Relaxed surfaces of Ba2CoO4 (P21/c)

Miller indices refer to the conventional cell with roughly a = 6.0 Å, b = 7.7 Å, c = 11.8 Å, beta = 118.0°. A slab's termination, or an adsorbate's site, needn't be the most stable one. Unless it was free, the lattice is the bulk crystal's, which may come from another functional.

A (012) slab (48 Ba, 24 Co and 96 O atoms), relaxed in r2SCAN+U:
168
Lattice="11.9855 0 0 5.5022 18.4607 0 0 0 28.7612" pbc="T T F"
O 1.684 1.852 7.986
O 7.71 1.86 7.956
Ba 4.318 1.339 8.052
Ba 10.366 1.386 8.09
O 10.469 11.349 8.292
O 3.609 8.845 8.487
Ba 7.205 4.302 8.575
Ba 1.372 4.318 8.714
O 5.142 11.536 8.794
Ba 7.608 12.246 8.765
Ba 12.951 12.157 8.978
O 4.466 3.653 9.059
O 10.68 3.577 9.19
O 10.286 8.458 9.371
Co 4.326 10.105 9.478
Co 7.463 1.249 9.644
Co 10.307 10.201 9.627
O 14.552 14.454 9.617
O 5.944 0.318 9.745
Co 1.505 1.205 9.668
Ba 7.615 8.143 9.74
Ba 13.395 8.315 9.699
O 5.728 14.8 9.716
O 11.936 0.344 9.805
O 8.678 14.359 9.754
O 11.634 14.383 9.807
O 8.813 5.75 9.921
O 3.033 0.347 10.036
O 9.005 0.478 10.13
O 2.869 5.939 10.12
O 5.909 5.983 10.153
O 11.932 5.955 10.24
Co 4.396 5.024 10.258
Co 10.405 5.016 10.272
O 14.81 10.706 10.394
O 8.73 10.632 10.463
Ba 15.99 16.6 10.507
O 7.197 2.753 10.621
Ba 10.128 16.465 10.557
O 1.416 2.679 10.726
O 5.58 9.463 10.661
O 11.757 10.521 10.687
Co 7.187 14.692 10.693
Co 13.152 14.664 10.691
Ba 4.257 12.965 11.019
Ba 10.257 12.818 11.593
O 6.979 13.112 11.601
Ba 4.648 1.911 11.681
Ba 10.758 1.976 11.728
O 13.199 13.157 11.723
O 13.211 16.142 11.673
O 7.511 16.046 11.807
O 4.376 4.502 11.979
O 10.246 4.587 12.018
Ba 4.447 7.694 12.121
Ba 7.476 4.843 12.249
Ba 10.584 7.82 12.188
O 7.873 7.941 12.29
O 13.624 8.109 12.271
Ba 1.539 4.833 12.361
Ba 7.072 10.64 12.653
Ba 13.476 10.735 12.818
O 16.024 15.079 12.806
O 10.4 17.938 12.831
O 16.509 17.993 12.864
O 10.221 14.969 13.044
Ba 7.274 18.153 13.119
Ba 13.197 18.217 13.072
O 4.393 9.985 13.607
O 9.143 2.135 13.846
O 6.222 2.341 13.798
O 10.824 9.831 13.812
Co 16.289 16.484 13.84
O 3.151 2.108 13.914
O 12.24 2.605 13.86
Ba 7.479 14.386 13.947
Co 10.305 16.498 13.919
Co 7.559 7.606 14.047
Co 13.569 7.57 14.014
Ba 13.41 14.509 13.961
O 6.127 6.514 14.057
O 12.079 6.575 14.086
O 8.969 12.135 14.089
O 3.016 6.522 14.199
O 14.962 12.386 14.562
O 9.009 6.772 14.673
Co 4.409 11.337 14.747
Co 10.419 11.301 14.714
O 5.899 12.332 14.675
O 11.851 12.393 14.704
Co 7.673 2.409 14.842
Ba 4.568 4.399 14.8
Ba 10.499 4.521 14.814
O 14.827 16.799 14.847
Co 1.69 2.423 14.921
O 7.154 9.076 14.949
O 5.738 16.302 14.901
O 8.835 16.772 14.915
O 11.757 16.566 14.964
O 13.585 8.922 15.154
Ba 10.704 0.754 15.643
Ba 4.781 0.69 15.689
O 7.757 3.938 15.717
O 1.469 0.914 15.897
O 7.579 0.969 15.93
Ba 4.502 8.172 15.943
O 1.954 3.828 15.955
Ba 10.907 8.268 16.109
Ba 4.454 14.075 16.4
O 4.354 10.798 16.49
O 10.105 10.966 16.471
Ba 10.502 14.064 16.512
Ba 7.395 11.087 16.573
Ba 13.531 11.214 16.64
O 7.732 14.32 16.743
O 13.602 14.406 16.782
O 10.468 2.861 16.954
O 4.779 5.75 17.038
Ba 7.22 16.931 17.033
O 4.768 2.765 17.089
Ba 13.33 16.996 17.08
O 11 5.795 17.16
Ba 7.721 6.089 17.168
Ba 13.721 5.942 17.742
O 16.562 16.228 18.035
Co 4.827 4.243 18.07
Co 10.791 4.215 18.068
O 6.221 8.386 18.074
O 12.398 9.444 18.1
O 10.781 16.154 18.141
Ba 7.85 2.442 18.205
Ba 1.989 2.308 18.255
O 9.248 8.275 18.298
O 3.169 8.201 18.367
O 6.046 12.952 18.521
Co 7.573 13.891 18.489
Co 13.582 13.883 18.504
O 12.069 12.925 18.608
O 15.109 12.968 18.641
O 8.973 18.429 18.632
O 9.443 0.099 18.725
O 9.165 13.158 18.84
O 0.54 0.102 18.956
O 6.532 0.128 19.016
O 12.25 4.107 19.045
O 6.344 4.524 18.955
O 9.3 4.548 19.007
Ba 10.363 10.764 19.021
O 3.426 4.453 19.144
Co 7.671 8.706 19.134
Ba 4.583 10.592 19.063
Co 10.516 17.659 19.117
Co 16.473 17.703 19.093
Co 13.653 8.802 19.283
O 7.692 10.449 19.39
O 7.298 15.33 19.571
O 13.512 15.255 19.703
Ba 5.028 6.75 19.783
Ba 10.371 6.661 19.996
O 12.836 7.371 19.968
Ba 4.621 14.589 20.048
Ba 10.773 14.605 20.186
O 14.369 10.062 20.274
O 7.509 7.558 20.469
Ba 7.612 17.521 20.672
Ba 13.66 17.568 20.709
O 10.268 17.048 20.805
O 16.294 17.056 20.775

A (10-2) slab (32 Ba, 16 Co and 64 O atoms), relaxed in r2SCAN+U:
112
Lattice="7.6271 0 0 0 12.2531 0 0 0 35.3522" pbc="T T F"
Ba 3.706 1.151 8.035
Ba 0.11 7.278 8.035
O 1.443 0.214 8.393
O 2.373 6.34 8.393
O 2.876 3.435 8.51
O 0.94 9.562 8.51
O 5.99 1.276 9.25
Co 1.924 4.8 9.174
O 5.452 7.403 9.249
Co 1.891 10.927 9.174
O 0.131 4.709 9.267
O 3.684 10.836 9.268
Ba 5.099 4.703 9.529
Ba 6.343 10.829 9.529
Ba 0.97 1.721 10.561
Ba 2.845 7.847 10.562
O 3.61 1.445 10.822
O 2.593 5.061 10.839
O 0.205 7.571 10.821
O 1.222 11.187 10.839
Co 5.377 1.551 10.915
Co 6.065 7.678 10.915
O 5.978 3.115 11.56
O 5.465 9.241 11.56
O 6.111 0.215 11.886
O 5.331 6.342 11.886
Ba 0.172 5.177 12.245
Ba 3.643 11.304 12.245
Ba 3.854 4.143 13.019
Ba 7.588 10.269 13.019
O 1.377 2.83 13.125
O 2.437 8.957 13.125
O 2.209 6.08 13.75
O 1.607 12.205 13.751
Co 2.098 1.595 14.232
Co 1.717 7.721 14.231
O 3.871 1.698 14.304
Ba 6.493 1.657 14.259
Ba 4.948 7.783 14.259
O 7.57 7.823 14.303
O 6.323 4.404 14.416
O 5.119 10.531 14.416
O 1.359 1.951 15.839
O 2.455 8.077 15.839
O 3.78 4.448 15.853
O 0.034 10.573 15.853
Ba 1.184 4.633 15.957
Co 5.529 4.706 16.003
Ba 2.63 10.759 15.957
Co 5.913 10.832 16.003
O 5.571 0.217 16.621
O 5.869 6.345 16.62
O 6.269 3.485 17.114
O 5.173 9.611 17.114
Ba 3.818 2.123 17.268
Ba 7.623 8.249 17.268
Ba 0.004 1.263 18.084
Ba 3.809 7.389 18.084
O 1.359 6.027 18.238
O 2.455 12.155 18.238
O 1.758 3.168 18.733
O 2.056 9.295 18.731
Co 2.098 4.806 19.349
Co 1.715 10.933 19.349
Ba 6.443 4.879 19.396
Ba 4.997 11.006 19.395
O 5.172 1.436 19.513
O 3.847 5.065 19.5
O 6.268 7.562 19.513
O 7.593 11.193 19.5
O 1.304 5.108 20.937
O 2.509 11.235 20.936
O 0.057 1.69 21.05
O 3.756 7.814 21.048
Ba 2.679 1.729 21.093
Co 5.91 1.791 21.121
Ba 1.134 7.855 21.093
Co 5.529 7.918 21.121
O 5.418 3.433 21.602
O 6.02 9.56 21.601
O 5.19 0.555 22.227
O 6.25 6.682 22.227
Ba 3.773 5.37 22.333
Ba 0.039 11.496 22.333
Ba 7.455 4.335 23.107
Ba 3.984 10.462 23.107
O 2.296 3.17 23.466
O 1.517 9.297 23.466
O 2.162 0.271 23.792
O 1.649 6.398 23.792
Co 1.562 1.835 24.437
Co 2.25 7.961 24.437
O 7.422 1.942 24.531
O 5.034 4.452 24.514
O 4.017 8.068 24.531
O 6.405 10.578 24.513
Ba 4.783 1.665 24.79
Ba 6.657 7.791 24.791
Ba 2.528 4.81 25.824
Ba 1.284 10.936 25.824
O 2.175 2.11 26.103
O 7.496 4.804 26.085
O 1.637 8.236 26.103
O 3.943 10.929 26.084
Co 5.703 4.712 26.179
Co 5.736 10.839 26.178
O 4.751 6.077 26.842
O 6.687 12.204 26.842
O 5.254 3.172 26.959
O 6.185 9.298 26.959
Ba 7.518 2.235 27.317
Ba 3.921 8.361 27.317

A (102) slab (32 Ba, 16 Co and 64 O atoms), relaxed in r2SCAN+U:
112
Lattice="7.6271 0 0 0 20.3452 0 0 0 28.1623" pbc="T T F"
O 6.147 1.532 8.094
O 5.286 11.707 8.094
O 1.104 3.265 8.378
O 2.697 13.437 8.379
Ba 6.237 3.858 9.052
O 3.773 4.662 9.07
Ba 5.192 14.032 9.053
O 0.029 14.835 9.072
Ba 3.609 7.201 9.18
Ba 0.194 17.374 9.181
Co 2.034 4.342 9.415
O 1.273 5.981 9.387
Co 1.768 14.514 9.415
O 2.531 16.153 9.387
Co 5.501 0.698 9.48
Co 5.929 10.872 9.479
Ba 1.127 1.071 9.575
Ba 2.676 11.243 9.576
O 3.731 0.455 9.66
O 0.072 10.628 9.66
O 5.047 9.315 9.767
O 6.382 19.486 9.77
Ba 7.471 7.933 10.231
Ba 3.959 18.105 10.232
O 6.175 1.809 10.826
O 5.255 11.982 10.826
O 5.306 6.657 11.022
O 6.124 16.829 11.023
O 1.842 3.571 11.065
O 1.961 13.744 11.066
O 2.336 8.209 11.23
O 1.467 18.381 11.23
Ba 3.802 2.068 12.065
Ba 0.001 12.241 12.066
O 1.344 0.677 12.32
O 2.459 10.85 12.32
Ba 4.893 9.349 12.526
O 7.528 9.364 12.501
O 3.902 19.537 12.501
Ba 6.537 19.522 12.527
Ba 2.62 5.8 12.609
Co 5.865 5.924 12.561
Co 1.674 9.253 12.558
Ba 1.182 15.972 12.61
Co 5.565 16.096 12.562
Co 2.129 19.425 12.558
O 0.009 5.872 12.68
O 3.794 16.044 12.681
O 5.148 4.307 12.819
O 6.282 14.479 12.821
Ba 7.607 2.92 12.983
Ba 3.823 13.092 12.984
O 5.18 6.943 13.883
O 6.25 17.115 13.884
O 5.46 1.509 14.058
O 2.157 8.534 14.104
O 5.97 11.681 14.058
O 1.646 18.706 14.104
O 2.437 3.1 14.278
O 1.366 13.273 14.279
Ba 0.009 7.124 15.178
Ba 3.794 17.296 15.179
O 2.468 5.736 15.342
O 1.334 15.909 15.343
O 7.608 4.171 15.481
O 3.822 14.344 15.482
Ba 2.723 0.694 15.635
Co 5.942 0.79 15.605
Co 1.752 4.119 15.601
Ba 4.996 4.243 15.552
Ba 1.08 10.867 15.637
Co 5.487 10.962 15.605
Co 2.051 14.292 15.602
Ba 6.434 14.416 15.553
O 0.088 0.678 15.661
O 3.715 10.852 15.661
O 6.272 9.365 15.842
O 5.157 19.538 15.843
Ba 3.814 7.974 16.096
Ba 7.616 18.147 16.097
O 5.28 1.835 16.932
O 6.15 12.006 16.933
O 2.31 3.387 17.14
O 5.775 6.472 17.096
O 1.492 13.558 17.14
O 5.656 16.645 17.098
O 1.441 8.233 17.337
O 2.362 18.406 17.337
Ba 0.145 2.111 17.93
Ba 3.658 12.283 17.931
O 2.569 0.73 18.392
O 1.234 10.901 18.395
O 3.886 9.588 18.502
O 7.545 19.761 18.503
Ba 6.49 8.973 18.587
Ba 4.94 19.145 18.588
Co 5.582 5.702 18.747
Co 2.116 9.344 18.683
Co 5.848 15.874 18.748
Co 1.688 19.518 18.683
O 6.344 4.063 18.775
O 5.086 14.234 18.775
Ba 4.008 2.842 18.982
Ba 7.422 13.015 18.982
O 3.843 5.381 19.091
Ba 1.379 6.183 19.109
O 7.587 15.554 19.092
Ba 2.423 16.357 19.11
O 6.511 6.779 19.784
O 4.918 16.95 19.785
O 1.472 8.508 20.068
O 2.333 18.684 20.068

A (011) slab (32 Ba, 16 Co and 64 O atoms), relaxed in r2SCAN+U with the first 48 atoms held:
112
Lattice="11.9855 0 0 5.5022 12.8949 0 0 0 29.1208" pbc="T T F"
Ba 4.52 5.868 11.926
Ba 10.512 5.868 11.926
O 7.822 5.98 12.139
O 13.815 5.98 12.139
Co 7.172 12.888 12.688
Co 13.165 12.888 12.688
Ba 10.217 10.971 12.912
Ba 16.21 10.971 12.912
O 6.914 11.141 13.083
O 12.907 11.141 13.083
Ba 4.532 1.907 13.358
Ba 10.525 1.907 13.358
O 6.062 4.135 13.397
O 12.054 4.135 13.397
Ba 7.283 8.39 13.407
Ba 13.276 8.39 13.407
Co 7.565 5.078 13.687
Co 13.558 5.078 13.687
O 2.972 4.002 13.938
O 8.965 4.002 13.938
O 4.631 7.365 14.05
O 10.624 7.365 14.05
O 1.88 0.986 14.144
O 7.873 0.986 14.144
O 10.105 12.548 14.977
O 16.098 12.548 14.977
O 7.354 6.169 15.071
O 13.347 6.169 15.071
O 9.013 9.532 15.183
O 15.006 9.532 15.183
Co 4.421 8.456 15.434
Co 10.413 8.456 15.434
Ba 4.702 5.144 15.714
Ba 10.695 5.144 15.714
O 5.924 9.399 15.723
O 11.917 9.399 15.723
Ba 7.454 11.627 15.762
Ba 13.446 11.627 15.762
O 5.071 2.393 16.038
O 11.064 2.393 16.038
Ba 1.768 2.563 16.209
Ba 7.761 2.563 16.209
Co 4.814 0.646 16.433
Co 10.806 0.646 16.433
O 4.163 7.554 16.982
O 10.156 7.554 16.982
Ba 7.466 7.666 17.195
Ba 13.459 7.666 17.195
O 4.879 2.566 8.249
O 10.868 2.565 8.248
O 9.052 8.808 8.878
O 15.046 8.808 8.878
Ba 7.465 6.7 9.241
Ba 13.459 6.699 9.241
Co 4.487 3.804 9.412
Co 10.479 3.804 9.412
O 2.996 4.779 9.417
O 8.989 4.78 9.417
Ba 4.689 0.552 9.695
Ba 10.682 0.552 9.696
O 5.872 4.861 9.877
O 11.864 4.86 9.876
O 4.723 10.875 10.121
O 10.714 10.875 10.12
Co 4.199 9.138 10.174
Co 10.191 9.138 10.174
Ba 7.303 10.516 10.266
Ba 13.294 10.515 10.265
O 5.75 8.284 10.572
O 11.743 8.284 10.571
O 4.179 2.799 10.938
O 10.172 2.8 10.938
Ba 1.515 3.271 11.057
Ba 7.508 3.272 11.057
O 9.041 9.073 11.596
O 15.033 9.073 11.595
O 0.354 0.626 11.655
O 6.346 0.626 11.655
O 8.651 12.808 11.663
O 14.644 12.809 11.664
O 0.137 0.013 17.466
O 6.13 0.013 17.466
O 3.334 0.725 17.457
O 9.327 0.726 17.457
O 2.945 4.461 17.526
O 8.937 4.461 17.525
Ba 4.478 10.263 18.064
Ba 10.47 10.262 18.064
O 7.806 10.734 18.183
O 13.799 10.735 18.183
O 12.229 5.25 18.549
O 6.236 5.25 18.55
Ba 4.684 3.019 18.855
Ba 10.676 3.018 18.854
Co 7.787 4.396 18.947
Co 13.779 4.396 18.947
O 1.27 2.659 19
O 7.264 2.659 19.001
O 6.114 8.674 19.245
O 12.107 8.673 19.243
Ba 1.794 0.087 19.425
Ba 7.787 0.087 19.426
O 8.989 8.754 19.703
O 14.982 8.755 19.704
Co 7.499 9.73 19.709
Co 13.491 9.73 19.709
Ba 4.519 6.835 19.88
Ba 10.513 6.834 19.88
O 2.933 4.726 20.243
O 8.927 4.726 20.242
O 7.11 10.969 20.872
O 13.1 10.968 20.872

A (100) slab (16 Ba, 8 Co and 32 O atoms), relaxed in r2SCAN+U with the first 28 atoms held:
56
Lattice="7.6271 0 0 0 11.7635 0 0 0 25.9754" pbc="T T F"
O 1.676 3.058 11.188
Co 5.924 5.87 11.203
O 2.137 8.94 11.188
Co 5.517 11.752 11.203
Ba 2.656 5.834 11.296
Ba 1.158 11.716 11.296
O 0.058 5.826 11.418
O 3.755 11.707 11.418
O 6.231 1.561 11.744
O 5.209 7.443 11.744
O 5.133 4.646 12.256
O 6.308 10.528 12.256
Ba 3.784 2.363 12.779
Ba 0.03 8.245 12.779
Ba 7.597 3.518 13.197
Ba 3.844 9.4 13.197
O 1.319 1.235 13.72
O 2.495 7.117 13.72
O 2.418 4.321 14.232
O 1.396 10.203 14.232
O 3.872 0.056 14.558
O 7.569 5.938 14.558
Ba 6.469 0.048 14.68
Ba 4.971 5.93 14.68
Co 2.111 0.011 14.772
O 5.49 2.824 14.787
Co 1.703 5.893 14.772
O 5.951 8.706 14.787
Ba 3.567 0.33 8.165
Ba 0.246 6.212 8.165
O 0.913 3.915 8.524
O 2.901 9.797 8.524
O 1.371 1.176 9.072
O 3.752 2.74 9.09
O 2.442 7.058 9.072
O 0.061 8.622 9.09
Co 1.996 2.824 9.437
O 5.664 5.7 9.448
Co 1.818 8.706 9.437
O 5.777 11.582 9.448
Ba 6.307 2.867 9.51
Ba 5.133 8.749 9.51
O 1.85 0.182 16.527
Ba 2.494 3.015 16.465
Co 5.81 3.058 16.538
O 1.963 6.064 16.527
Ba 1.32 8.897 16.465
Co 5.631 8.939 16.538
O 7.566 3.141 16.885
O 5.185 4.706 16.903
O 3.875 9.023 16.885
O 6.256 10.588 16.903
O 4.726 1.967 17.451
O 6.715 7.848 17.451
Ba 7.381 5.552 17.811
Ba 4.06 11.433 17.811

A (120) slab (32 Ba, 16 Co and 64 O atoms), relaxed in r2SCAN+U with the first 50 atoms held:
112
Lattice="11.7635 0 0 -5.6061 13.0536 0 0 0 29.5343" pbc="T T F"
O 6.101 5.129 12.255
O -2.583 11.588 12.35
O 0.021 2.551 12.537
Co 0.287 9.05 12.55
O 1.511 7.734 12.577
O -1.285 8.194 12.814
O 5.903 2.282 12.911
Co 6.169 8.812 12.88
Ba 8.521 6.217 13.073
Ba -0.164 12.709 13.122
Ba 3.306 10.846 13.171
Ba 0.715 0.029 13.318
Ba 9.008 1.892 13.269
Ba 3.794 6.521 13.366
O 6.412 10.456 13.529
Co 6.146 3.926 13.559
O 1.837 4.544 13.626
Co 0.264 3.687 13.89
O -0.96 5.004 13.863
O 0.53 10.187 13.903
O 3.135 1.15 14.09
O 6.214 7.609 14.184
Ba -2.575 9.971 14.386
O 7.718 3.947 14.455
O 4.59 12.719 14.718
O 4.922 4.317 14.817
O 7.399 0.036 15.079
Ba 0.324 7.066 15.148
O 0.22 2.833 15.445
O 3.298 9.427 15.35
Co 3.09 0.295 15.645
O -2.782 6.85 15.632
O -1.292 12.032 15.672
O -4.088 12.493 15.909
Co 8.972 0.057 15.975
O 3.1 6.58 16.005
Ba 2.639 3.953 16.217
Ba 5.718 10.515 16.168
Ba 6.11 2.091 16.265
Ba 9.676 4.328 16.412
Ba 6.205 6.19 16.364
Ba 0.991 10.82 16.461
O 9.215 1.701 16.624
Co 3.343 8.224 16.654
O -0.966 8.842 16.721
O 3.334 1.432 16.998
Co -2.539 7.986 16.985
O -3.763 9.303 16.957
O 0.332 5.449 17.185
O 3.411 11.907 17.279
O 3.488 6.311 8.557
O 7.599 4.536 9.001
O 8.143 0.401 9.081
O -1.085 4.33 9.087
Ba 0.347 11.767 9.387
O -2.374 11.144 9.457
Co 3.11 4.894 9.567
Ba -0.364 2.077 9.916
O 1.721 3.791 9.871
O 4.59 3.931 9.881
Co 9.148 4.609 9.874
Ba 5.98 6.147 9.887
O 3.601 10.802 9.869
Ba 2.716 8.297 10.13
Ba 6.672 2.418 10.164
Ba -2.173 8.753 10.391
Ba 6.172 10.924 10.449
Co 3.243 12.5 10.373
O 1.449 0.158 10.641
O 4.504 0.393 10.666
O -2.392 6.236 10.652
Co -2.573 12.388 10.725
O 0.343 9.622 10.819
O 9.016 3.245 11.104
O 2.945 5.907 11.101
Ba 0.278 5.48 11.311
O 4.721 12.95 11.319
O 7.339 8.544 11.535
O 1.893 12.488 11.589
Ba 3.195 2.747 11.934
O 4.591 8.797 11.983
Ba 0.16 1.236 17.6
O 4.921 8.239 17.551
O 7.619 4.548 17.945
O 2.172 8.492 17.999
O 4.79 4.087 18.215
Ba -2.53 11.557 18.223
O 6.102 0.738 18.43
O 6.566 11.13 18.433
O -2.594 7.414 18.715
Co 0.322 4.649 18.809
O -1.15 3.59 18.869
O 1.905 3.824 18.893
O 0.14 10.801 18.882
Ba 3.34 6.112 19.085
Ba -0.079 8.284 19.144
Co 6.269 4.536 19.161
Ba 8.446 1.565 19.371
Ba 6.796 8.739 19.405
Ba 3.719 1.906 19.618
Ba 3.532 10.89 19.647
O 10.528 0.052 19.654
O 1.633 0.192 19.663
O 5.91 6.234 19.665
Co 0.364 12.427 19.66
Co 6.402 12.143 19.968
Ba 9.165 5.27 20.148
O 0.122 5.892 20.077
O -1.167 12.706 20.448
O 6.975 3.582 20.453
O 1.913 12.5 20.533
O 6.024 10.726 20.977

A (120) slab (48 Ba, 24 Co and 96 O atoms), relaxed in r2SCAN+U with the first 50 atoms held:
168
Lattice="11.7635 0 0 -5.6061 13.0536 0 0 0 35.7241" pbc="T T F"
O 0.22 2.833 15.445
O 3.298 9.427 15.35
Co 3.09 0.295 15.645
O -2.782 6.85 15.632
O -1.292 12.032 15.672
O -4.088 12.493 15.909
Co 8.972 0.057 15.975
O 3.1 6.58 16.005
Ba 2.639 3.953 16.217
Ba 5.718 10.515 16.168
Ba 6.11 2.091 16.265
Ba 9.676 4.328 16.412
Ba 6.205 6.19 16.364
Ba 0.991 10.82 16.461
O 9.215 1.701 16.624
Co 3.343 8.224 16.654
O -0.966 8.842 16.721
O 3.334 1.432 16.998
Co -2.539 7.986 16.985
O -3.763 9.303 16.957
O 0.332 5.449 17.185
O 3.411 11.907 17.279
Ba 0.228 1.216 17.481
O 4.915 8.245 17.55
O 7.393 3.964 17.813
O 2.119 8.616 17.911
O 4.596 4.335 18.174
Ba -2.479 11.364 18.243
O 6.101 0.672 18.445
O -2.583 7.131 18.539
Co 0.287 4.594 18.739
O 6.178 11.148 18.726
O 1.511 3.277 18.767
O -1.285 3.738 19.004
Co 6.169 4.356 19.07
O 0.297 10.879 19.1
Ba 8.521 1.76 19.263
Ba -0.164 8.252 19.312
Ba 3.306 6.39 19.36
Ba 6.873 8.626 19.507
Ba 3.402 10.489 19.459
Ba 3.794 2.065 19.556
O 6.412 5.999 19.719
Co 0.54 12.523 19.749
O 1.837 0.087 19.815
O 10.804 0.548 20.052
O 0.53 5.73 20.092
Co 6.422 12.285 20.08
O -2.471 9.747 20.28
O 6.214 3.152 20.374
O 3.584 6.378 8.627
O 7.605 4.61 8.953
O 8.065 0.372 9.052
O -1.062 4.465 9.083
O -2.376 11.266 9.352
Ba 0.366 11.766 9.427
Co 3.142 4.971 9.621
Ba -0.324 2.183 9.827
O 1.752 3.844 9.808
Co 9.143 4.709 9.839
Ba 6.043 6.249 9.942
O 4.607 4.007 9.999
Ba 6.677 2.463 10.073
O 3.561 10.874 10.072
Ba 2.712 8.325 10.157
Ba -2.249 8.89 10.425
Co 3.22 12.611 10.416
Ba 6.183 11.099 10.469
O -2.463 6.325 10.65
O 1.523 0.281 10.741
O 4.527 0.443 10.689
O 0.337 9.543 10.747
Co -2.54 12.423 10.698
O 9.026 3.324 11.043
O 10.334 0.134 11.227
O 2.845 5.94 11.156
Ba 0.241 5.519 11.297
O 7.157 8.603 11.329
O 1.934 12.699 11.689
Ba 3.14 2.734 11.853
O 4.449 8.674 12.044
O -2.486 11.409 12.194
O 0.151 2.677 12.44
O 6.113 5.272 12.381
Co 0.253 9.057 12.51
O 1.461 7.78 12.706
O 6.085 2.338 12.795
Co 6.085 8.882 12.753
O -1.347 8.295 12.864
Ba 8.941 1.889 13.114
Ba 8.511 6.245 13.105
O 6.198 10.634 13.189
Ba 3.246 10.834 13.184
Ba -0.227 12.833 13.181
Ba 0.651 0.214 13.38
Ba 3.81 6.488 13.437
Co 6.184 3.947 13.56
O 0.511 10.309 13.745
O 1.838 4.587 13.751
Co 0.285 3.715 13.9
O -0.957 5.013 13.869
O 3.123 1.139 14.084
O 6.361 7.861 14.174
Ba -2.593 10.025 14.401
O 7.749 3.972 14.465
O 4.594 12.721 14.726
O 4.964 4.254 14.853
O 7.395 0.029 15.089
Ba 0.316 7.039 15.139
Ba 9.196 5.541 20.585
O 2.117 12.551 20.635
O 4.548 8.326 20.871
O -0.688 12.912 20.998
Ba 0.341 2.555 21.323
O 1.763 8.607 21.259
O 3.151 4.719 21.55
O 6.389 11.441 21.64
Co -2.537 8.865 21.824
O -1.295 7.567 21.855
O 9 2.27 21.979
O 7.674 7.993 21.973
Co 3.328 8.632 22.164
Ba 5.702 6.092 22.287
Ba -2.902 12.365 22.344
Ba 6.266 1.746 22.54
O 3.314 1.946 22.535
Ba 4.133 12.801 22.543
Ba 1.001 6.335 22.619
Ba 0.571 10.691 22.61
O -0.905 4.285 22.86
O 3.427 10.242 22.929
Co 3.427 3.698 22.971
O 8.051 4.8 23.018
Co 9.259 3.523 23.214
O 3.399 7.308 23.343
O -2.403 9.903 23.285
O 0.234 1.171 23.53
O 5.063 3.906 23.68
Ba 6.372 9.846 23.871
O 1.972 12.935 24.035
O 2.355 3.977 24.395
Ba -2.493 7.061 24.427
O -0.822 12.446 24.497
O 6.667 6.64 24.568
O 0.486 9.256 24.681
Co 0.289 0.157 25.026
O 9.175 3.037 24.977
O 4.985 12.137 25.035
O -3.774 12.299 24.984
O 0.211 6.254 25.074
Ba 3.329 1.481 25.255
Ba -0.003 3.689 25.299
Co 0.686 13.022 25.308
Ba 6.8 4.255 25.567
O 5.951 1.706 25.652
O 4.904 8.572 25.725
Ba 2.835 10.117 25.651
Ba 3.469 6.331 25.782
Co 0.369 7.871 25.885
O 7.76 8.736 25.917
Ba -1.928 10.397 25.897
Co 6.37 7.609 26.103
Ba 9.146 0.814 26.297
O 0.125 1.314 26.372
O -1.19 8.115 26.641
O 1.447 12.208 26.672
O 1.907 7.97 26.771
O 5.928 6.202 27.097
